Relaxed structures: I4/mmm Bi2O2Se(101) on I-42d MgGeP2(001)

4 cells of Bi2O2Se(101) on 3 of MgGeP2(001), with [010] along [110]; the film is strained by +4.6% and −5.0% in the plane and +0.2% along its normal. The learned potential PET-MAD placed the film on the substrate, for up to three pairs of terminations. DFT then relaxed up to 6 Å on each side of the interface, with the rest of the substrate held and the rest of the film rigid, and the same atoms of each slab alone.

The interface (48 Bi, 21 Ge, 21 Mg, 48 O, 42 P and 24 Se atoms), relaxed in r2SCAN+rVV10:
204
Lattice="5.7457 5.7457 0 -11.4915 5.7457 0 0 0 53.76" pbc="T T F"
P -9.707 5.027 6.585
P -3.961 5.027 6.585
P 1.785 5.027 6.585
Mg -3.165 3.058 7.876
Mg 2.581 3.058 7.876
Mg -3.165 8.804 7.876
Ge -5.311 5.415 8.228
Ge 0.434 5.415 8.228
Ge -5.311 11.16 8.228
P -7.011 4.212 9.264
P -1.265 4.212 9.264
P -7.011 9.957 9.264
P 1.267 1.48 9.368
P -4.479 7.225 9.368
P 1.267 7.225 9.368
Mg -8.55 5.753 10.613
Mg -2.804 5.754 10.613
Mg 2.942 5.754 10.613
Ge -0.015 2.866 10.726
Ge -5.761 8.612 10.726
Ge -0.015 8.612 10.726
P -1.437 1.596 12.026
P -4.281 4.161 11.977
P 1.465 4.161 11.977
P -7.183 7.342 12.026
P -1.438 7.342 12.026
P -4.281 9.907 11.977
Mg 0 0 13.327
Ge -2.873 2.873 13.327
Ge 2.873 2.873 13.327
Mg -5.746 5.746 13.327
Mg 0 5.746 13.327
Ge -2.873 8.619 13.327
P -7.356 4.309 14.65
P -1.61 4.309 14.65
P 4.136 4.309 14.65
P -9.882 7.182 14.65
P -4.136 7.182 14.65
P 1.61 7.182 14.65
Mg -5.746 2.873 15.974
Mg 0 2.873 15.974
Ge -8.619 5.746 15.974
Ge -2.873 5.746 15.974
Ge 2.873 5.746 15.974
Mg -5.746 8.619 15.974
P -1.436 1.263 17.297
P -4.309 4.483 17.297
P 1.436 4.483 17.297
P -7.182 7.009 17.297
P -1.436 7.009 17.297
P -4.309 10.228 17.297
Ge 0 0 18.62
Mg -2.873 2.873 18.62
Mg 2.873 2.873 18.62
Ge -5.746 5.746 18.62
Ge 0 5.746 18.62
Mg -2.873 8.619 18.62
P -7.047 4.329 19.947
P -1.331 4.302 19.949
P -4.411 7.149 19.943
P -6.986 10.021 19.896
P 1.287 1.427 19.998
P 1.265 7.201 19.959
Mg 3.14 5.949 21.18
Ge -5.644 8.66 21.231
Ge -0.103 2.838 21.258
Ge -0.07 8.606 21.262
Mg -8.653 5.644 21.413
Mg -2.997 5.594 21.371
P 1.612 4.218 22.177
P -1.525 7.297 22.48
P -6.856 7.222 22.615
P -4.384 3.928 22.749
P -1.185 1.486 22.838
P -4.494 9.948 22.808
Ge -8.729 8.267 23.147
Ge -3.284 2.084 23.729
Ge -2.967 8.508 23.797
P 1.458 5.586 23.866
Mg -0.855 6.364 24.74
Mg 0.041 0.115 24.889
P -9.301 7.331 25.077
P -3.483 6.623 25.157
Mg -4.637 4.271 25.343
Bi -6.613 7.131 25.776
Bi 0.455 3.397 26.23
O -6.262 4.326 26.438
Bi -2.787 9.689 26.427
O -0.511 1.255 26.523
Bi 2.716 6.592 26.484
O -3.284 7.417 26.615
Se -5.886 9.594 26.699
O 2.301 4.343 26.876
Se -0.012 6.68 27.201
Se -2.936 3.663 27.372
Se -8.331 6.61 27.972
O 0.587 3.035 28.431
Bi -5.618 3.939 28.499
O -2.289 8.912 28.496
O -5.037 6.086 28.557
O 3.512 6.064 28.623
Bi -0.07 0.896 28.694
Bi 2.892 3.805 28.836
Bi -2.902 6.739 28.753
Bi -0.562 4.344 30.113
Bi -6.291 7.148 30.07
Bi -3.339 10.129 30.125
Bi 2.317 7.281 30.154
O -1.159 2.111 30.361
O -6.905 4.982 30.439
O 1.649 4.96 30.35
O -3.978 7.868 30.375
Se -3.424 4.386 31.297
Se -0.596 7.23 31.284
Se -6.325 10.191 31.299
Se -9.227 7.301 31.359
O -0.023 3.836 32.221
O -5.768 6.709 32.221
O 2.85 6.709 32.221
O -2.896 9.582 32.221
Bi -0.652 1.602 32.547
Bi -6.397 4.475 32.547
Bi 2.221 4.475 32.547
Bi -3.524 7.348 32.547
Bi -4.143 2.197 33.741
Bi -9.888 5.07 33.741
Bi -1.27 5.07 33.741
Bi -7.016 7.943 33.741
O -1.893 2.835 34.073
O -7.639 5.708 34.073
O 0.98 5.708 34.073
O -4.766 8.581 34.073
Se 1.524 2.296 35.004
Se -4.221 5.169 35.004
Se 4.397 5.169 35.004
Se -1.349 8.042 35.004
O -0.813 4.627 35.93
O -6.559 7.5 35.93
O 2.06 7.5 35.93
O -3.686 10.372 35.93
Bi -1.442 2.393 36.256
Bi -7.188 5.266 36.256
Bi 1.431 5.266 36.256
Bi -4.315 8.139 36.256
Bi -4.933 2.987 37.45
Bi -10.679 5.86 37.45
Bi -2.06 5.86 37.45
Bi -7.806 8.733 37.45
O -2.684 3.626 37.782
O -8.43 6.499 37.782
O 0.189 6.498 37.782
O -5.557 9.371 37.782
Se 0.734 3.087 38.714
Se -5.012 5.959 38.714
Se 3.607 5.959 38.714
Se -2.139 8.832 38.714
O -4.476 2.544 39.64
O -10.222 5.417 39.64
O -1.604 5.417 39.64
O -7.349 8.29 39.64
Bi -2.233 3.183 39.966
Bi -7.978 6.056 39.966
Bi 0.64 6.056 39.966
Bi -5.106 8.929 39.966
Bi 0.022 0.905 41.16
Bi -5.724 3.778 41.16
Bi 2.895 3.778 41.16
Bi -2.851 6.651 41.16
O -3.474 4.416 41.492
O -9.22 7.289 41.492
O -0.601 7.289 41.492
O -6.347 10.162 41.492
Se -0.057 3.877 42.423
Se -5.802 6.75 42.423
Se 2.816 6.75 42.423
Se -2.93 9.623 42.423
O -5.228 3.3 43.331
O -10.973 6.172 43.331
O -2.355 6.172 43.331
O -8.1 9.045 43.331
Bi -2.989 3.839 43.58
Bi -8.735 6.712 43.58
Bi -0.116 6.712 43.58
Bi -5.862 9.584 43.58
Bi -0.716 1.542 45.046
Bi -6.462 4.415 45.046
Bi 2.157 4.415 45.046
Bi -3.589 7.287 45.046
O 1.62 2.225 45.235
O -4.125 5.098 45.235
O 4.493 5.098 45.235
O -1.252 7.971 45.235
Se -3.522 1.796 46.159
Se -9.267 4.668 46.159
Se -0.649 4.668 46.159
Se -6.395 7.541 46.159
O -0.077 1.059 47.047
O -5.823 3.932 47.047
O 2.796 3.932 47.047
O -2.95 6.805 47.047
Bi -3.711 4.343 47.207
Bi -9.457 7.216 47.207
Bi -0.839 7.216 47.207
Bi -6.584 10.089 47.207

The strained slab of I4/mmm Bi2O2Se(101) alone (48 Bi, 48 O and 24 Se atoms), relaxed in r2SCAN+rVV10:
120
Lattice="5.7457 5.7457 0 -11.4915 5.7457 0 0 0 34.56" pbc="T T F"
Bi -0.051 3.581 6.93
Bi -5.796 6.454 6.93
Bi 2.821 6.454 6.929
Bi -2.924 9.327 6.929
O -0.476 1.467 7.093
O -6.221 4.34 7.093
O 2.398 4.34 7.093
O -3.348 7.212 7.093
Se -2.607 3.752 7.94
Se -8.352 6.625 7.941
Se 0.266 6.625 7.94
Se -5.479 9.498 7.941
O 0.694 3.152 8.902
O -5.052 6.024 8.902
O 3.568 6.025 8.901
O -2.179 8.897 8.902
Bi -0.005 0.823 9.08
Bi -5.751 3.695 9.08
Bi 2.868 3.696 9.08
Bi -2.878 6.568 9.08
Bi -0.588 4.277 10.564
Bi -6.335 7.149 10.564
Bi 2.285 7.149 10.564
Bi -3.462 10.021 10.564
O -1.11 2.064 10.799
O -6.855 4.937 10.8
O 1.763 4.937 10.8
O -3.982 7.809 10.799
Se -3.386 4.393 11.735
Se -9.132 7.266 11.736
Se -0.513 7.266 11.736
Se -6.259 10.139 11.736
O 0.005 3.795 12.644
O -5.741 6.668 12.644
O 2.877 6.668 12.644
O -2.868 9.541 12.644
Bi -0.625 1.561 12.969
Bi -6.37 4.434 12.969
Bi 2.248 4.434 12.969
Bi -3.497 7.307 12.969
Bi -4.116 2.156 14.164
Bi -9.861 5.029 14.164
Bi -1.243 5.029 14.164
Bi -6.988 7.902 14.164
O -1.866 2.794 14.496
O -7.612 5.667 14.496
O 1.007 5.667 14.496
O -4.739 8.54 14.496
Se 1.551 2.255 15.427
Se -4.194 5.128 15.427
Se 4.424 5.128 15.427
Se -1.322 8.001 15.427
O -0.786 4.586 16.353
O -6.532 7.458 16.353
O 2.087 7.458 16.353
O -3.659 10.331 16.353
Bi -1.415 2.352 16.679
Bi -7.161 5.225 16.679
Bi 1.458 5.225 16.679
Bi -4.288 8.098 16.679
Bi -4.906 2.946 17.873
Bi -10.652 5.819 17.873
Bi -2.033 5.819 17.873
Bi -7.779 8.692 17.873
O -2.657 3.585 18.205
O -8.402 6.457 18.205
O 0.216 6.457 18.205
O -5.529 9.33 18.205
Se 0.761 3.045 19.137
Se -4.985 5.918 19.137
Se 3.634 5.918 19.137
Se -2.112 8.791 19.137
O -4.449 2.503 20.063
O -10.195 5.376 20.063
O -1.577 5.376 20.063
O -7.322 8.249 20.063
Bi -2.205 3.142 20.389
Bi -7.951 6.015 20.389
Bi 0.667 6.015 20.389
Bi -5.078 8.888 20.389
Bi 0.049 0.864 21.583
Bi -5.697 3.737 21.583
Bi 2.922 3.737 21.583
Bi -2.824 6.61 21.583
O -3.447 4.375 21.915
O -9.193 7.248 21.915
O -0.574 7.248 21.915
O -6.32 10.121 21.915
Se -0.03 3.836 22.846
Se -5.775 6.709 22.846
Se 2.843 6.709 22.846
Se -2.903 9.582 22.846
O -5.2 3.258 23.754
O -10.946 6.131 23.754
O -2.328 6.131 23.754
O -8.073 9.004 23.754
Bi -2.962 3.798 24.003
Bi -8.707 6.67 24.003
Bi -0.089 6.67 24.003
Bi -5.835 9.543 24.003
Bi -0.689 1.501 25.469
Bi -6.435 4.373 25.469
Bi 2.184 4.374 25.469
Bi -3.562 7.246 25.469
O 1.647 2.184 25.658
O -4.098 5.057 25.658
O 4.52 5.057 25.658
O -1.225 7.93 25.658
Se -3.495 1.754 26.582
Se -9.24 4.627 26.582
Se -0.622 4.627 26.582
Se -6.367 7.5 26.582
O -0.05 1.018 27.47
O -5.796 3.891 27.47
O 2.823 3.891 27.47
O -2.923 6.764 27.47
Bi -3.684 4.302 27.63
Bi -9.43 7.175 27.63
Bi -0.811 7.175 27.63
Bi -6.557 10.047 27.63
